Relaxed structures from a DFT study of one Bi atom on free-standing monolayer 1H-WSe2 with one W vacancy

They can include metastable forms and reference structures, such as a clean host or a free molecule. Learned potentials proposed many of the starting structures, and made any amorphous part.

A slab (BiSe54W26, net moment 1 μB), relaxed in r2SCAN+rVV10:
81
Lattice="14.8463 8.5715 0 -14.8463 8.5715 0 0 0 17" pbc="T T F"
Se -4.936 4.742 6.141
Se 4.934 4.741 6.141
Se -8.25 4.762 6.141
Se 8.248 4.762 6.141
Se -6.596 7.608 6.113
Se -3.293 7.627 6.113
Se -0.001 7.617 6.141
Se 3.29 7.627 6.113
Se 6.594 7.608 6.113
Se -8.273 10.474 6.141
Se -4.961 10.479 6.113
Se -1.64 10.498 6.141
Se 1.638 10.498 6.141
Se 4.958 10.479 6.113
Se 8.271 10.474 6.141
Se -3.252 1.877 6.231
Se 3.249 1.876 6.232
Se -1.644 4.758 6.174
Se 1.642 4.758 6.174
Se -9.905 7.615 6.175
Se 9.903 7.615 6.174
Se -3.3 13.341 6.174
Se 3.298 13.341 6.175
Se -0.001 13.39 6.232
Se -0.001 1.83 6.487
Se -13.262 7.656 6.487
Se 13.26 7.656 6.487
W -4.945 2.854 7.836
W 4.943 2.854 7.836
W -9.878 5.702 7.838
W -6.587 5.711 7.793
W -3.312 5.748 7.803
W -0.001 5.738 7.837
W 3.31 5.748 7.803
W 6.585 5.711 7.793
W 9.876 5.702 7.837
W -8.214 8.565 7.803
W -4.95 8.571 7.775
W -1.654 8.584 7.793
W 1.652 8.584 7.793
W 4.948 8.571 7.775
W 8.212 8.565 7.803
W -6.608 11.419 7.793
W -3.323 11.402 7.803
W -0.001 11.434 7.836
W 3.321 11.402 7.803
W 6.606 11.419 7.793
W -1.69 2.946 7.919
W 1.688 2.946 7.919
W -11.451 8.561 7.92
W 11.449 8.561 7.919
W -1.708 14.207 7.919
W 1.706 14.207 7.919
Se -8.214 4.741 9.471
Se 8.212 4.741 9.471
Se -4.955 4.78 9.474
Se 4.953 4.78 9.475
Se -1.698 4.889 9.526
Se 1.696 4.889 9.526
Se -9.764 7.596 9.527
Se -6.566 7.611 9.458
Se 6.564 7.611 9.458
Se 9.762 7.596 9.526
Se -3.311 7.652 9.458
Se -0.001 7.66 9.47
Se 3.308 7.652 9.458
Se -8.231 10.472 9.475
Se -4.973 10.451 9.458
Se -1.664 10.463 9.475
Se 1.661 10.462 9.475
Se 4.971 10.451 9.458
Se 8.229 10.472 9.475
Se -3.387 13.229 9.526
Se 3.385 13.229 9.527
Se -3.33 1.922 9.552
Se 3.328 1.922 9.552
Se -0.001 13.299 9.552
Se -0.001 2.377 9.787
Se -12.789 7.383 9.786
Se 12.786 7.384 9.786
Bi -0.001 0 10.887

A slab (BiSe54W26, net moment 1 μB), relaxed in r2SCAN+rVV10:
81
Lattice="14.8463 8.5715 0 -14.8463 8.5715 0 0 0 17" pbc="T T F"
Se 13.013 7.513 5.943
Se 9.789 7.596 6.072
Se -3.374 13.252 6.072
Se -3.258 1.964 6.151
Se 4.906 4.721 6.233
Se 8.192 4.73 6.164
Se -8.258 4.769 6.211
Se -4.957 4.773 6.182
Se -1.64 4.79 6.218
Se -6.623 7.615 6.2
Se -3.31 7.631 6.177
Se 0.001 7.607 6.211
Se 3.283 7.601 6.2
Se 6.557 7.594 6.167
Se -8.305 10.46 6.233
Se -4.992 10.453 6.168
Se -1.652 10.47 6.161
Se 1.655 10.464 6.183
Se 4.953 10.462 6.177
Se 8.241 10.478 6.161
Se 0.072 13.34 6.151
Se 3.328 13.329 6.218
Se 3.231 1.866 6.344
Se 1.636 4.731 6.276
Se -9.931 7.623 6.277
Se -0.003 1.813 6.529
Se 1.568 16.234 6.529
W 11.441 8.565 7.674
W -1.709 14.197 7.674
W 9.882 5.706 7.773
W -1.662 8.585 7.846
W 8.223 8.552 7.811
W -3.329 11.418 7.811
W -0.006 11.433 7.829
W 6.603 11.412 7.847
W 9.899 11.422 7.828
W 4.929 2.846 7.941
W -1.678 2.951 7.925
W -6.595 5.71 7.864
W -3.318 5.746 7.855
W -0.012 5.733 7.913
W 3.298 5.732 7.902
W 6.579 5.705 7.853
W -8.233 8.562 7.902
W -4.96 8.573 7.85
W 1.648 8.577 7.864
W 4.944 8.561 7.85
W -6.617 11.417 7.853
W 3.316 11.397 7.856
W 1.716 14.216 7.926
W 4.959 14.267 7.914
W 1.658 2.915 8.028
W -11.494 8.55 8.028
Se 13.57 7.835 8.707
Se 9.925 7.605 9.436
Se -3.299 13.365 9.436
Se -4.949 4.742 9.514
Se 8.265 4.772 9.488
Se -6.568 7.606 9.542
Se -3.311 7.649 9.52
Se 6.605 7.614 9.509
Se -0.016 7.665 9.539
Se 3.303 7.653 9.542
Se 8.257 10.449 9.492
Se 11.536 10.407 9.469
Se -4.95 10.485 9.508
Se -1.67 10.498 9.492
Se 1.631 10.486 9.514
Se 4.968 10.451 9.52
Se 6.63 13.297 9.539
Se -0.066 13.359 9.469
Se 4.962 4.784 9.565
Se -1.713 4.86 9.574
Se 1.669 4.872 9.619
Se -9.792 7.582 9.619
Se -8.223 10.478 9.565
Se 3.352 13.23 9.575
Se 3.311 1.912 9.661
Se -0.05 2.316 9.897
Se 1.98 15.943 9.899
Bi 14.663 8.466 11.057

A slab (BiSe54W26, net moment 1 μB), relaxed in r2SCAN+rVV10:
81
Lattice="14.8463 8.5715 0 -14.8463 8.5715 0 0 0 17" pbc="T T F"
Se -1.865 16.05 5.921
Se 9.774 7.577 6.049
Se -3.387 13.215 6.043
Se -3.247 1.93 6.138
Se -1.639 10.444 6.149
Se -6.657 13.279 6.148
Se 0.066 13.346 6.137
Se -1.623 4.739 6.218
Se 4.912 4.709 6.228
Se -4.95 4.75 6.174
Se -6.624 7.591 6.191
Se -3.299 7.595 6.17
Se 0.009 7.568 6.206
Se 3.279 7.575 6.191
Se 6.55 7.583 6.154
Se -8.292 10.438 6.227
Se -4.983 10.42 6.155
Se 1.658 10.448 6.17
Se 4.947 10.452 6.171
Se 8.241 10.467 6.151
Se 3.322 13.328 6.212
Se 6.582 13.333 6.206
Se 1.641 4.66 6.29
Se -9.964 7.627 6.29
Se -11.574 10.437 6.341
Se 0.02 1.692 6.558
Se -13.337 7.701 6.566
W -1.744 14.179 7.647
W 11.422 8.532 7.659
W -3.307 5.707 7.849
W 6.585 5.695 7.84
W -4.953 8.541 7.839
W 4.938 8.546 7.839
W 8.22 8.537 7.795
W -1.653 8.557 7.836
W -6.602 11.396 7.84
W -3.32 11.394 7.793
W 0.003 11.424 7.812
W 3.306 11.39 7.848
W 6.602 11.401 7.837
W 9.908 11.401 7.818
W -4.962 14.256 7.751
W -1.64 2.889 7.916
W -6.591 5.689 7.856
W -0.003 5.691 7.911
W 3.295 5.709 7.897
W -8.23 8.538 7.897
W 1.649 8.558 7.855
W -9.891 11.41 7.944
W 1.726 14.248 7.913
W 4.951 14.258 7.911
W 1.726 2.838 8.063
W -11.495 8.613 8.065
Se -1.325 16.36 8.734
Se 9.912 7.577 9.42
Se 11.548 10.372 9.45
Se -3.308 13.339 9.419
Se -0.073 13.372 9.432
Se -4.943 4.716 9.506
Se -6.563 7.581 9.535
Se -3.301 7.617 9.508
Se -0.011 7.634 9.528
Se 3.3 7.633 9.534
Se 6.603 7.603 9.495
Se 4.962 10.44 9.506
Se 8.259 10.434 9.478
Se -4.937 10.457 9.493
Se -1.657 10.479 9.475
Se 1.628 10.473 9.505
Se -6.574 13.326 9.471
Se 6.627 13.283 9.531
Se -1.699 4.804 9.564
Se 1.678 4.831 9.621
Se 4.977 4.784 9.557
Se -9.796 7.574 9.623
Se -8.194 10.457 9.557
Se 3.338 13.232 9.567
Se -11.457 10.506 9.713
Se -0.011 2.244 9.901
Se 1.974 15.974 9.904
Bi -0.231 16.978 11.079

A slab (BiSe54W26, net moment 1 μB), relaxed in r2SCAN+rVV10:
81
Lattice="14.8463 8.5715 0 -14.8463 8.5715 0 0 0 17" pbc="T T F"
Bi -0.001 0 6.113
Se -0.001 2.377 7.214
Se -12.789 7.383 7.213
Se 12.786 7.384 7.214
Se -3.33 1.922 7.449
Se 3.328 1.922 7.448
Se -0.001 13.299 7.447
Se -8.213 4.741 7.529
Se 8.212 4.742 7.529
Se -4.955 4.78 7.526
Se 4.953 4.78 7.525
Se -1.698 4.889 7.474
Se 1.696 4.889 7.474
Se -9.764 7.596 7.473
Se -6.566 7.611 7.541
Se 6.564 7.611 7.541
Se 9.763 7.596 7.474
Se -3.31 7.651 7.542
Se -0.001 7.659 7.53
Se 3.308 7.651 7.541
Se -8.231 10.472 7.525
Se -4.973 10.451 7.542
Se -1.664 10.462 7.525
Se 1.661 10.462 7.525
Se 4.971 10.451 7.541
Se 8.229 10.472 7.525
Se -3.387 13.229 7.474
Se 3.385 13.229 7.473
W -1.69 2.946 9.081
W 1.688 2.946 9.081
W -11.451 8.561 9.08
W 11.449 8.561 9.082
W -1.708 14.208 9.081
W 1.706 14.207 9.08
W -4.945 2.854 9.164
W 4.943 2.854 9.163
W -9.878 5.702 9.162
W -6.587 5.711 9.207
W -3.312 5.747 9.197
W -0.001 5.737 9.163
W 3.31 5.748 9.197
W 6.585 5.711 9.207
W 9.876 5.702 9.163
W -8.214 8.565 9.196
W -4.95 8.571 9.224
W -1.654 8.584 9.207
W 1.652 8.584 9.207
W 4.948 8.571 9.224
W 8.212 8.565 9.197
W -6.608 11.419 9.207
W -3.323 11.402 9.197
W -0.001 11.434 9.163
W 3.321 11.402 9.196
W 6.606 11.419 9.206
Se -0.001 1.83 10.514
Se -13.262 7.656 10.512
Se 13.26 7.656 10.514
Se -3.252 1.877 10.769
Se 3.25 1.876 10.768
Se -1.644 4.758 10.826
Se 1.642 4.758 10.826
Se -9.905 7.615 10.825
Se 9.903 7.615 10.826
Se -3.3 13.341 10.826
Se 3.298 13.341 10.824
Se -0.001 13.39 10.768
Se -4.936 4.742 10.859
Se 4.934 4.741 10.859
Se -8.25 4.763 10.859
Se 8.248 4.762 10.859
Se -6.596 7.608 10.886
Se -3.293 7.627 10.887
Se -0.001 7.618 10.859
Se 3.291 7.627 10.886
Se 6.594 7.608 10.887
Se -8.273 10.474 10.859
Se -4.961 10.479 10.887
Se -1.64 10.498 10.859
Se 1.638 10.498 10.859
Se 4.958 10.479 10.886
Se 8.271 10.475 10.859

A slab (BiSe54W26, net moment 1 μB), relaxed in r2SCAN+rVV10:
81
Lattice="14.8463 8.5715 0 -14.8463 8.5715 0 0 0 17" pbc="T T F"
Bi -0.001 0.181 5.944
Se -12.817 7.429 7.105
Se 12.815 7.429 7.105
Se -0.001 13.292 7.343
Se -9.782 7.598 7.429
Se 9.78 7.598 7.429
Se -1.662 10.427 7.44
Se 1.66 10.427 7.44
Se -3.386 13.233 7.385
Se 3.384 13.233 7.385
Se -3.246 1.922 7.532
Se 3.244 1.922 7.532
Se -4.922 4.741 7.511
Se 4.92 4.742 7.511
Se -6.567 7.588 7.484
Se -3.292 7.59 7.495
Se -0.001 7.573 7.515
Se 3.29 7.59 7.495
Se 6.565 7.588 7.484
Se -4.977 10.429 7.463
Se 4.975 10.429 7.463
Se -8.266 10.46 7.489
Se 8.264 10.46 7.49
Se -6.647 13.298 7.465
Se 6.645 13.298 7.465
Se -1.625 4.72 7.566
Se 1.623 4.72 7.566
Se -0.001 1.448 8.29
W -1.696 14.223 8.975
W 1.694 14.223 8.975
W -11.454 8.523 9.076
W -8.213 8.545 9.148
W 8.21 8.545 9.148
W 11.452 8.523 9.077
W -6.605 11.401 9.14
W -3.316 11.393 9.102
W -0.001 11.425 9.064
W 3.314 11.393 9.102
W 6.603 11.401 9.14
W -4.971 14.259 9.09
W 4.969 14.259 9.09
W -6.583 5.691 9.157
W -3.296 5.718 9.192
W -0.001 5.705 9.229
W 3.294 5.718 9.192
W 6.58 5.691 9.157
W -4.943 8.553 9.154
W -1.652 8.566 9.151
W 1.65 8.566 9.15
W 4.941 8.554 9.154
W -9.905 11.404 9.174
W 9.903 11.404 9.174
W -1.698 2.925 9.325
W 1.695 2.926 9.325
Se -1.572 16.213 10.474
Se 1.57 16.213 10.474
Se -3.28 13.334 10.728
Se 3.278 13.334 10.728
Se -0.001 13.386 10.66
Se -4.954 4.74 10.842
Se 4.952 4.74 10.842
Se -9.881 7.57 10.785
Se -6.584 7.595 10.827
Se -3.299 7.64 10.836
Se 3.297 7.64 10.836
Se 6.582 7.595 10.827
Se 9.879 7.57 10.785
Se -0.001 7.656 10.839
Se -8.236 10.451 10.821
Se -4.942 10.472 10.805
Se -1.636 10.506 10.771
Se 1.634 10.506 10.771
Se 4.94 10.472 10.805
Se 8.234 10.451 10.821
Se -6.588 13.312 10.793
Se 6.586 13.312 10.793
Se -1.684 4.839 10.93
Se 1.682 4.839 10.929
Se -11.519 10.385 10.851
Se 11.517 10.385 10.851
Se -0.001 2.088 11.056

A slab (BiSe54W26, net moment 1 μB), relaxed in r2SCAN+rVV10:
81
Lattice="14.8463 8.5715 0 -14.8463 8.5715 0 0 0 17" pbc="T T F"
Se -3.297 1.903 6.838
Se 0.036 2.211 6.777
Se -8.199 4.733 6.832
Se 8.201 4.734 6.834
Se -4.928 4.758 6.834
Se 4.932 4.758 6.833
Se -1.661 4.852 6.823
Se 1.678 4.904 6.805
Se -12.987 7.497 6.836
Se -9.785 7.569 6.805
Se -6.568 7.597 6.826
Se -3.296 7.646 6.823
Se 6.576 7.601 6.824
Se 9.813 7.583 6.824
Se 0 7.673 6.833
Se 3.307 7.664 6.826
Se -4.985 10.446 6.826
Se -8.265 10.46 6.833
Se -1.656 10.491 6.833
Se 1.655 10.498 6.833
Se 4.982 10.459 6.826
Se 8.262 10.459 6.835
Se -3.408 13.237 6.806
Se 3.398 13.26 6.805
Se -1.899 16.004 6.777
Se 3.27 1.888 6.873
Se -0.001 13.366 6.873
W -4.936 2.849 8.501
W 4.937 2.851 8.5
W -1.7 2.973 8.5
W 1.667 3.057 8.5
W -9.839 5.679 8.501
W -6.567 5.702 8.501
W 6.569 5.707 8.501
W -3.299 5.763 8.5
W 0.01 5.781 8.5
W 3.311 5.777 8.5
W -11.384 8.49 8.5
W -8.202 8.547 8.501
W 8.205 8.546 8.501
W -4.946 8.56 8.501
W -1.659 8.6 8.5
W 1.66 8.606 8.5
W 4.959 8.573 8.501
W 11.421 8.557 8.5
Bi 14.686 8.661 8.499
W -6.624 11.401 8.501
W -3.348 11.386 8.501
W -0.001 11.441 8.5
W 3.343 11.4 8.501
W 6.624 11.407 8.501
W -5.002 14.242 8.501
W -1.814 14.17 8.5
W 1.801 14.185 8.5
Se 3.269 1.888 10.127
Se -0.001 13.366 10.127
Se -3.296 1.903 10.163
Se 0.036 2.21 10.222
Se -8.199 4.733 10.169
Se 8.201 4.734 10.168
Se -4.928 4.758 10.167
Se 4.932 4.758 10.168
Se -1.661 4.852 10.177
Se 1.678 4.903 10.195
Se -12.987 7.497 10.164
Se -9.786 7.569 10.196
Se -6.568 7.597 10.175
Se -3.296 7.646 10.178
Se 6.576 7.601 10.178
Se 9.813 7.583 10.177
Se 0 7.673 10.167
Se 3.307 7.664 10.175
Se -4.984 10.446 10.175
Se -8.265 10.46 10.168
Se -1.656 10.491 10.168
Se 1.655 10.498 10.167
Se 4.982 10.459 10.175
Se 8.262 10.459 10.167
Se -3.408 13.237 10.195
Se 3.397 13.26 10.196
Se -1.898 16.005 10.223
